Relaxed structures: P63mc AlN(10-10) on I4/mmm Sr4As2O(001)

3 cells of AlN(10-10) on 2 of Sr4As2O(001), with [0001] along [010]; the film is strained by +4.0% and −2.7% in the plane and −0.5% along its normal. The learned potential PET-MAD placed the film on the substrate, for up to three pairs of terminations. DFT then relaxed up to 6 Å on each side of the interface, with the rest of the substrate held and the rest of the film rigid, and the same atoms of each slab alone.

The interface (42 Al, 12 As, 42 N, 6 O and 24 Sr atoms), relaxed in r2SCAN+rVV10:
126
Lattice="4.8388 0 0 0 9.6777 0 0 0 53.76" pbc="T T F"
Sr 0.001 0.007 6.532
Sr 0.001 4.846 6.532
As 2.416 2.415 7.065
As 2.416 7.254 7.065
O 0 4.838 9.136
O 0 9.676 9.136
Sr 2.418 0 9.262
Sr 4.836 2.42 9.264
Sr 2.418 4.838 9.262
Sr 4.836 7.259 9.264
As 2.419 2.419 11.52
As 2.419 7.258 11.52
Sr 0 0 12.13
Sr 0 4.839 12.13
Sr 2.419 2.419 14.632
Sr 2.419 7.258 14.632
As 0 0 15.242
As 0 4.839 15.242
Sr 2.419 0 17.457
Sr 0 2.419 17.457
O 2.419 2.419 17.457
Sr 2.419 4.839 17.457
Sr 0 7.258 17.457
O 2.419 7.258 17.457
As 0 0 19.672
As 0 4.839 19.672
Sr 2.419 2.419 20.281
Sr 2.419 7.258 20.281
Sr 0 0 22.783
Sr 0 4.839 22.783
As 2.419 2.419 23.393
As 2.419 7.258 23.393
Sr 0.003 7.258 25.449
O 4.838 4.84 25.521
O 4.837 9.675 25.523
Sr 2.418 0.048 25.582
Sr 2.418 4.792 25.581
Sr 0.013 2.419 25.709
As 2.421 7.257 27.699
As 2.477 2.422 27.949
Sr 4.78 5.123 28.321
Sr 4.781 9.384 28.322
Al 2.158 7.253 30.318
N 0.305 7.253 30.42
N 0.331 0.772 30.499
Al 2.154 0.885 30.5
Al 2.155 3.942 30.495
N 0.331 4.056 30.498
N 2.748 5.625 31.178
N 2.748 8.882 31.179
N 2.763 2.414 31.345
Al 4.643 2.415 31.252
Al 4.645 5.674 31.31
Al 4.645 8.832 31.31
Al 2.206 5.643 33.047
Al 2.206 8.862 33.048
N 0.321 2.414 33.111
Al 2.2 2.415 33.128
N 0.322 5.649 33.117
N 0.322 8.857 33.117
N 2.741 0.785 33.936
Al 4.632 0.802 33.946
N 2.741 4.043 33.936
Al 4.632 4.026 33.946
N 2.742 7.253 33.913
Al 4.632 7.253 33.959
Al 2.21 0.801 35.747
Al 2.21 4.027 35.747
Al 2.21 7.253 35.747
N 0.321 0.801 35.76
N 0.321 4.027 35.76
N 0.321 7.253 35.76
N 2.74 2.415 36.609
Al 4.629 2.414 36.622
N 2.74 5.641 36.609
Al 4.629 5.64 36.622
N 2.74 8.867 36.609
Al 4.629 8.866 36.622
N 0.321 2.414 38.432
Al 2.21 2.414 38.42
N 0.321 5.64 38.432
Al 2.21 5.64 38.42
N 0.321 8.866 38.432
Al 2.21 8.866 38.42
N 2.74 0.802 39.281
Al 4.629 0.801 39.294
N 2.74 4.028 39.281
Al 4.629 4.027 39.294
N 2.74 7.254 39.281
Al 4.629 7.253 39.294
N 0.321 0.801 41.104
Al 2.21 0.801 41.092
N 0.321 4.027 41.104
Al 2.21 4.027 41.092
N 0.321 7.253 41.104
Al 2.21 7.253 41.092
N 2.74 2.415 41.954
Al 4.629 2.414 41.966
N 2.74 5.641 41.954
Al 4.629 5.64 41.966
N 2.74 8.867 41.954
Al 4.629 8.866 41.966
N 0.328 2.413 43.78
Al 2.223 2.414 43.771
N 0.328 5.639 43.78
Al 2.223 5.64 43.771
N 0.328 8.865 43.78
Al 2.223 8.866 43.771
N 2.74 0.801 44.617
Al 4.62 0.801 44.593
N 2.74 4.027 44.617
Al 4.62 4.027 44.593
N 2.74 7.253 44.617
Al 4.62 7.253 44.593
N 0.345 0.8 46.452
Al 2.237 0.802 46.503
N 0.345 4.026 46.452
Al 2.237 4.027 46.503
N 0.345 7.252 46.452
Al 2.237 7.253 46.503
Al 4.521 2.413 47.056
Al 4.521 5.639 47.056
Al 4.521 8.865 47.056
N 2.759 2.414 47.238
N 2.759 5.64 47.238
N 2.759 8.866 47.238

The strained slab of P63mc AlN(10-10) alone (42 Al and 42 N atoms), relaxed in r2SCAN+rVV10:
84
Lattice="4.8388 0 0 0 9.6777 0 0 0 30.24" pbc="T T F"
N 0.347 0.8 6.74
N 0.347 4.025 6.74
N 0.347 7.251 6.74
Al 2.107 0.799 6.92
Al 2.107 4.025 6.92
Al 2.107 7.251 6.92
N 2.772 2.412 7.531
Al 4.662 2.412 7.469
N 2.772 5.638 7.531
Al 4.661 5.638 7.469
N 2.772 8.864 7.531
Al 4.662 8.864 7.469
N 0.326 2.413 9.358
Al 2.204 2.412 9.377
N 0.326 5.638 9.358
Al 2.204 5.638 9.377
N 0.326 8.864 9.358
Al 2.204 8.864 9.377
N 2.75 0.8 10.197
Al 4.645 0.799 10.199
N 2.749 4.025 10.196
Al 4.645 4.026 10.199
N 2.749 7.252 10.196
Al 4.645 7.251 10.199
N 0.324 0.799 12.023
Al 2.214 0.8 12.011
N 0.324 4.025 12.023
Al 2.214 4.026 12.011
N 0.324 7.251 12.023
Al 2.214 7.252 12.011
N 2.743 2.413 12.872
Al 4.632 2.413 12.885
N 2.743 5.639 12.872
Al 4.632 5.638 12.885
N 2.743 8.865 12.872
Al 4.632 8.864 12.885
N 0.324 2.412 14.695
Al 2.214 2.413 14.683
N 0.324 5.638 14.695
Al 2.214 5.639 14.683
N 0.324 8.864 14.695
Al 2.214 8.864 14.683
N 2.743 0.8 15.545
N 2.743 4.026 15.545
N 2.743 7.252 15.545
Al 4.632 0.799 15.557
Al 4.632 4.025 15.557
Al 4.632 7.251 15.557
N 0.324 0.799 17.368
Al 2.214 0.8 17.355
N 0.324 4.025 17.368
Al 2.214 4.026 17.355
N 0.324 7.251 17.368
Al 2.214 7.252 17.355
N 2.743 2.413 18.217
Al 4.632 2.413 18.23
N 2.743 5.639 18.217
Al 4.632 5.638 18.23
N 2.743 8.865 18.217
Al 4.632 8.864 18.23
N 0.331 2.412 20.044
Al 2.226 2.412 20.035
N 0.331 5.638 20.044
Al 2.226 5.638 20.035
N 0.331 8.864 20.044
Al 2.226 8.864 20.035
N 2.744 0.8 20.88
Al 4.624 0.799 20.857
N 2.744 4.026 20.88
Al 4.624 4.025 20.857
N 2.744 7.251 20.88
Al 4.624 7.251 20.857
N 0.348 0.798 22.715
N 0.348 4.024 22.715
N 0.348 7.25 22.715
Al 2.241 0.8 22.766
Al 2.241 4.026 22.766
Al 2.241 7.252 22.766
Al 4.524 2.411 23.319
Al 4.524 5.637 23.319
Al 4.524 8.863 23.319
N 2.763 2.413 23.501
N 2.763 5.638 23.501
N 2.763 8.864 23.501
